Relaxed structures: Cu3Au(111) on Y2Si2O7(111) (thortveitite structure)

The metal film is strained to fit the substrate, and the learned potential PET-MAD placed it. DFT then relaxed the substrate's upper half and the film's two nearest planes, with the rest of the film rigid.

The interface (20 Au, 60 Cu, 63 O, 18 Si and 18 Y atoms), relaxed in r2SCAN+rVV10:
179
Lattice="5.6481 0 0 -2.6382 23.2329 0 0 0 27.9698" pbc="T T F"
O 1.172 7.568 5.5
O 0.292 15.313 5.5
O -0.587 23.057 5.5
O 0.054 3.977 5.797
O -0.826 11.721 5.797
O -1.705 19.465 5.797
Y 1.743 5.251 6.072
Y 0.864 12.995 6.072
Y -0.016 20.74 6.072
O 4.451 1.606 6.3
O 3.572 9.35 6.3
O 2.693 17.094 6.3
Si 3.179 0.519 6.473
Si 2.3 8.263 6.473
Si 1.421 16.007 6.473
O 3.159 3.855 6.63
O 2.28 11.599 6.63
O 1.4 19.343 6.63
Si 4.641 3.266 6.777
O 3.194 6.92 6.782
Si 3.761 11.01 6.777
O 2.315 14.665 6.782
Si 2.882 18.755 6.777
O 1.436 22.409 6.782
Y -0.486 7.64 7.173
Y -1.365 15.384 7.173
Y -2.245 23.128 7.173
O 2.208 1.176 7.596
O 1.328 8.92 7.596
O 0.449 16.665 7.596
O 0.812 6.021 7.923
O -0.067 13.765 7.923
O -0.947 21.509 7.923
O 5.217 3.315 8.317
O 4.338 11.06 8.317
O 3.458 18.804 8.317
O 5.523 0.644 9.217
Y 1.426 2.353 9.202
O 4.643 8.388 9.217
Y 0.546 10.097 9.202
O 3.764 16.133 9.217
Y -0.333 17.842 9.202
Si 1.464 5.828 9.404
Si 0.585 13.572 9.404
Si -0.294 21.317 9.404
O 2.34 4.454 9.479
O 1.461 12.198 9.479
O 0.582 19.943 9.479
O 2.429 7.075 9.834
O 1.55 14.82 9.834
O 0.67 22.564 9.834
O 3.398 1.934 10.248
Si 3.362 8.344 10.226
O 2.485 9.712 10.224
Si 4.267 0.559 10.271
Y 4.352 3.985 10.279
Si 2.529 16.04 10.285
O 1.65 17.411 10.308
Y 2.597 19.483 10.27
O 0.182 5.745 10.411
Y 3.433 11.775 10.393
O -0.651 13.493 10.481
O -1.53 21.245 10.454
O -0.609 10.464 11.105
O -1.23 18.406 11.166
O 0.481 2.915 11.27
O 3.788 8.001 11.749
O 4.757 0.273 11.799
O 3.057 15.717 11.793
O 2.01 20.638 11.911
O 3.812 4.909 12.113
Y -0.339 6.603 12.403
O 3.128 12.689 12.485
Y -0.924 14.383 12.511
Y -1.943 22.076 12.47
O 0.692 8.816 12.726
Si -0.213 10.181 12.668
Si -0.845 18.061 12.71
O 1.689 1.099 12.767
Si 0.88 2.533 12.808
O -0.107 16.589 12.774
O 1.625 6.282 13.047
O 0.716 11.527 12.96
Si 2.74 5.148 13.294
O 1.12 14.173 13.257
O 0.349 19.122 13.279
Si 1.14 20.591 13.263
O 0.056 21.802 13.277
Si 1.779 12.682 13.414
O 1.945 3.69 13.468
Y 3.598 0.773 13.64
Y 2.619 8.386 13.588
Y 1.903 16.505 13.573
O 3.459 18.058 13.59
O 4.172 9.99 13.666
O 5.247 2.321 13.79
O 3.737 6.152 14.22
O 2.355 21.152 14.242
O 1.984 12.399 15.007
Cu 0.073 2.137 15.923
Au -1.068 13.936 16.03
Cu 4.591 9.189 16.111
Cu 3.312 11.47 16.1
Cu 1.756 14.054 16.137
Cu -1.176 18.386 16.149
Cu 3.008 20.85 16.107
Au -1.039 23.165 16.123
Au 4.5 4.491 16.22
Cu 3.277 6.916 16.179
Au 1.676 9.154 16.228
Cu 0.392 11.586 16.154
Cu 0.184 16.232 16.239
Cu 3.23 16.183 16.249
Au 1.637 18.432 16.178
Cu 2.898 2.231 16.288
Cu 1.571 4.328 16.293
Cu 0.194 6.936 16.263
Cu 0.381 20.884 16.276
Cu 1.711 23.076 16.336
Cu 1.527 1.52 18.216
Au 4.457 1.529 18.23
Au 1.707 6.15 18.181
Cu 3.169 8.476 18.2
Au -1.067 10.83 18.178
Cu 1.76 10.814 18.228
Cu 3.169 13.14 18.198
Cu 0.287 13.155 18.187
Au 1.709 15.457 18.239
Cu 0.261 17.794 18.242
Cu 3.137 17.778 18.233
Au -1.147 20.098 18.156
Cu 1.744 20.088 18.227
Cu -2.447 22.414 18.226
Cu 0.204 3.818 18.262
Cu 3.061 3.83 18.255
Cu 4.507 6.136 18.253
Cu 0.253 8.479 18.264
Cu -1.106 15.393 18.267
Cu 0.286 22.425 18.28
Cu 0.197 0.775 20.273
Cu 3.021 0.775 20.273
Au 1.628 3.099 20.273
Cu 4.452 3.099 20.273
Cu 0.235 5.422 20.273
Cu 3.059 5.422 20.273
Cu 1.665 7.745 20.273
Au 4.489 7.745 20.273
Cu 0.272 10.069 20.273
Cu 3.096 10.069 20.273
Cu -1.122 12.392 20.273
Au 1.702 12.392 20.273
Cu 0.309 14.715 20.273
Cu 3.133 14.715 20.273
Au -1.085 17.038 20.273
Cu 1.74 17.038 20.273
Cu 0.346 19.362 20.273
Cu 3.17 19.362 20.273
Cu -1.047 21.685 20.273
Au 1.777 21.685 20.273
Au 1.603 0.001 22.418
Cu 4.427 0.001 22.418
Cu 0.21 2.324 22.418
Cu 3.034 2.324 22.418
Cu 1.64 4.648 22.418
Au 4.464 4.648 22.418
Cu 0.247 6.971 22.418
Cu 3.071 6.971 22.418
Au 1.678 9.294 22.418
Cu 4.502 9.294 22.418
Cu 0.284 11.617 22.418
Cu 3.108 11.617 22.418
Au -1.109 13.941 22.418
Cu 1.715 13.941 22.418
Cu 0.321 16.264 22.418
Cu 3.145 16.264 22.418
Cu -1.072 18.587 22.418
Au 1.752 18.587 22.418
Cu 0.358 20.911 22.418
Cu 3.182 20.911 22.418

The substrate's slab alone (63 O, 18 Si and 18 Y atoms), relaxed in r2SCAN+rVV10:
99
Lattice="5.6481 0 0 -2.6382 23.2329 0 0 0 27.9698" pbc="T T F"
O 1.172 7.568 5.5
O 0.292 15.313 5.5
O -0.587 23.057 5.5
O 0.054 3.977 5.797
O -0.826 11.721 5.797
O -1.705 19.465 5.797
Y 1.743 5.251 6.072
Y 0.864 12.995 6.072
Y -0.016 20.74 6.072
O 4.451 1.606 6.3
O 3.572 9.35 6.3
O 2.693 17.094 6.3
Si 3.179 0.519 6.473
Si 2.3 8.263 6.473
Si 1.421 16.007 6.473
O 3.159 3.855 6.63
O 2.28 11.599 6.63
O 1.4 19.343 6.63
Si 4.641 3.266 6.777
O 3.194 6.92 6.782
Si 3.761 11.01 6.777
O 2.315 14.665 6.782
Si 2.882 18.755 6.777
O 1.436 22.409 6.782
Y -0.486 7.64 7.173
Y -1.365 15.384 7.173
Y -2.245 23.128 7.173
O 2.208 1.176 7.596
O 1.328 8.92 7.596
O 0.449 16.665 7.596
O 0.812 6.021 7.923
O -0.067 13.765 7.923
O -0.947 21.509 7.923
O 5.217 3.315 8.317
O 4.338 11.06 8.317
O 3.458 18.804 8.317
O 5.523 0.644 9.217
Y 1.426 2.353 9.202
O 4.643 8.388 9.217
Y 0.546 10.097 9.202
O 3.764 16.133 9.217
Y -0.333 17.842 9.202
Si 1.464 5.828 9.404
Si 0.585 13.572 9.404
Si -0.294 21.317 9.404
O 2.34 4.454 9.479
O 1.461 12.198 9.479
O 0.582 19.943 9.479
O 2.429 7.075 9.834
O 1.55 14.82 9.834
O 0.67 22.564 9.834
Si 4.288 0.546 10.265
O 3.396 1.907 10.299
Y 4.322 3.968 10.314
Si 3.409 8.291 10.265
O 2.516 9.652 10.3
Y 3.444 11.713 10.314
Si 2.529 16.035 10.265
O 1.635 17.395 10.304
Y 2.564 19.457 10.313
O 0.17 5.722 10.41
O -0.71 13.467 10.41
O -1.589 21.21 10.411
O 0.529 3.006 11.249
O -0.349 10.75 11.249
O -1.226 18.493 11.245
O 4.933 0.294 11.738
O 4.055 8.04 11.737
O 3.175 15.787 11.737
O 3.532 5.022 12.037
O 2.654 12.766 12.039
O 1.768 20.513 12.031
Y -0.366 6.379 12.491
Y -1.246 14.129 12.491
Y -2.127 21.863 12.491
O 1.644 7.022 12.692
O 0.767 14.765 12.678
O -0.118 22.507 12.7
Si 0.83 3.024 12.871
Si -0.053 10.771 12.872
Si -0.947 18.51 12.87
Si 2.521 5.704 13.108
Si 1.641 13.449 13.105
Si 0.761 21.188 13.108
O 2.047 2.09 13.306
O 1.25 4.638 13.323
O 1.157 9.832 13.315
O 0.37 12.385 13.323
O 0.236 17.545 13.33
O -0.506 20.119 13.323
Y 3.786 1.009 13.517
Y 2.903 8.758 13.514
Y 2.009 16.505 13.505
O 3.328 18.169 13.63
O 5.13 2.649 13.656
O 4.241 10.403 13.651
O 3.586 6.457 14.111
O 2.701 14.209 14.109
O 1.829 21.939 14.111

The substrate's slab alone (63 O, 18 Si and 18 Y atoms), relaxed in r2SCAN+rVV10:
99
Lattice="5.6481 0 0 -2.6382 23.2329 0 0 0 27.9698" pbc="T T F"
O 1.172 7.568 5.5
O 0.292 15.313 5.5
O -0.587 23.057 5.5
O 0.054 3.977 5.797
O -0.826 11.721 5.797
O -1.705 19.465 5.797
Y 1.743 5.251 6.072
Y 0.864 12.995 6.072
Y -0.016 20.74 6.072
O 4.451 1.606 6.3
O 3.572 9.35 6.3
O 2.693 17.094 6.3
Si 3.179 0.519 6.473
Si 2.3 8.263 6.473
Si 1.421 16.007 6.473
O 3.159 3.855 6.63
O 2.28 11.599 6.63
O 1.4 19.343 6.63
Si 4.641 3.266 6.777
O 3.194 6.92 6.782
Si 3.761 11.01 6.777
O 2.315 14.665 6.782
Si 2.882 18.755 6.777
O 1.436 22.409 6.782
Y -0.486 7.64 7.173
Y -1.365 15.384 7.173
Y -2.245 23.128 7.173
O 2.208 1.176 7.596
O 1.328 8.92 7.596
O 0.449 16.665 7.596
O 0.812 6.021 7.923
O -0.067 13.765 7.923
O -0.947 21.509 7.923
O 5.217 3.315 8.317
O 4.338 11.06 8.317
O 3.458 18.804 8.317
O 5.523 0.644 9.217
Y 1.426 2.353 9.202
O 4.643 8.388 9.217
Y 0.546 10.097 9.202
O 3.764 16.133 9.217
Y -0.333 17.842 9.202
Si 1.464 5.828 9.404
Si 0.585 13.572 9.404
Si -0.294 21.317 9.404
O 2.34 4.454 9.479
O 1.461 12.198 9.479
O 0.582 19.943 9.479
O 2.429 7.075 9.834
O 1.55 14.82 9.834
O 0.67 22.564 9.834
O 3.4 1.915 10.242
O 2.521 9.659 10.242
O 1.641 17.404 10.242
Si 4.283 0.553 10.257
Y 4.316 3.966 10.316
Si 3.403 8.297 10.257
Y 3.437 11.711 10.316
Si 2.524 16.041 10.257
Y 2.557 19.455 10.316
O 0.176 5.724 10.413
O -0.703 13.468 10.413
O -1.583 21.212 10.413
O 0.511 3.015 11.279
O -0.368 10.76 11.279
O -1.247 18.504 11.279
O 4.932 0.306 11.729
O 4.053 8.05 11.729
O 3.173 15.795 11.729
O 3.522 5.075 12.021
O 2.643 12.82 12.021
O 1.764 20.564 12.021
Y -0.344 6.39 12.479
Y -1.223 14.134 12.479
Y -2.103 21.879 12.479
O 1.648 7.094 12.777
O 0.768 14.838 12.776
O -0.111 22.582 12.776
Si 0.993 3.042 12.861
Si 0.114 10.786 12.861
Si -0.766 18.531 12.861
O 2.407 2.346 13.105
Si 2.533 5.754 13.117
O 1.527 10.09 13.105
Si 1.654 13.498 13.117
O 0.648 17.835 13.105
Si 0.774 21.242 13.117
O 1.25 4.692 13.314
O 0.371 12.437 13.314
O -0.509 20.181 13.314
Y 3.912 1.028 13.565
Y 3.033 8.772 13.565
Y 2.153 16.517 13.565
O -0.162 2.436 13.8
O -1.041 10.18 13.8
O -1.921 17.925 13.8
O 3.633 6.458 14.117
O 2.754 14.202 14.117
O 1.874 21.946 14.117

The strained film alone (20 Au and 60 Cu atoms), relaxed in r2SCAN+rVV10:
80
Lattice="5.6481 0 0 -2.6382 23.2329 0 0 0 27.9698" pbc="T T F"
Au 1.362 1.335 16.465
Au 4.223 5.981 16.465
Au 1.436 10.628 16.465
Au -1.351 15.274 16.465
Au 1.51 19.921 16.465
Cu 4.183 1.252 16.576
Cu 0.089 3.719 16.566
Cu 2.676 3.716 16.568
Cu 1.396 5.898 16.576
Cu -0.111 8.362 16.568
Cu 2.95 8.366 16.566
Cu 4.257 10.545 16.576
Cu 0.163 13.012 16.566
Cu 2.75 13.009 16.568
Cu 1.47 15.191 16.576
Cu -0.036 17.656 16.568
Cu 3.025 17.659 16.566
Cu -1.317 19.838 16.576
Cu 0.238 22.306 16.566
Cu 2.825 22.302 16.568
Cu -0.025 0.638 18.583
Cu 2.751 0.638 18.585
Cu 1.381 2.922 18.593
Au 4.208 2.956 18.552
Cu -0.036 5.285 18.585
Cu 2.836 5.285 18.583
Au 1.421 7.603 18.552
Cu 4.242 7.569 18.593
Cu 0.049 9.931 18.583
Cu 2.825 9.932 18.585
Au -1.366 12.249 18.552
Cu 1.456 12.215 18.593
Cu 0.038 14.578 18.585
Cu 2.91 14.578 18.583
Cu -1.331 16.862 18.593
Au 1.496 16.896 18.552
Cu 0.123 19.224 18.583
Cu 2.9 19.225 18.585
Au -1.291 21.542 18.552
Cu 1.53 21.508 18.593
Cu -0.028 2.234 20.638
Cu 2.796 2.234 20.638
Au 1.403 4.557 20.638
Cu 4.227 4.557 20.638
Cu 0.009 6.881 20.638
Cu 2.833 6.881 20.638
Cu 1.44 9.204 20.638
Au 4.264 9.204 20.638
Cu 0.046 11.527 20.638
Cu 2.871 11.527 20.638
Cu -1.347 13.851 20.638
Au 1.477 13.851 20.638
Cu 0.084 16.174 20.638
Cu 2.908 16.174 20.638
Au -1.31 18.497 20.638
Cu 1.514 18.497 20.638
Cu 0.121 20.82 20.638
Cu 2.945 20.82 20.638
Cu -1.273 23.144 20.638
Au 1.551 23.144 20.638
Au 1.378 1.46 22.784
Cu 4.202 1.46 22.784
Cu -0.016 3.783 22.784
Cu 2.808 3.783 22.784
Cu 1.415 6.106 22.784
Au 4.239 6.106 22.784
Cu 0.022 8.43 22.784
Cu 2.846 8.43 22.784
Au 1.452 10.753 22.784
Cu 4.276 10.753 22.784
Cu 0.059 13.076 22.784
Cu 2.883 13.076 22.784
Au -1.335 15.399 22.784
Cu 1.489 15.399 22.784
Cu 0.096 17.723 22.784
Cu 2.92 17.723 22.784
Cu -1.297 20.046 22.784
Au 1.527 20.046 22.784
Cu 0.133 22.369 22.784
Cu 2.957 22.369 22.784
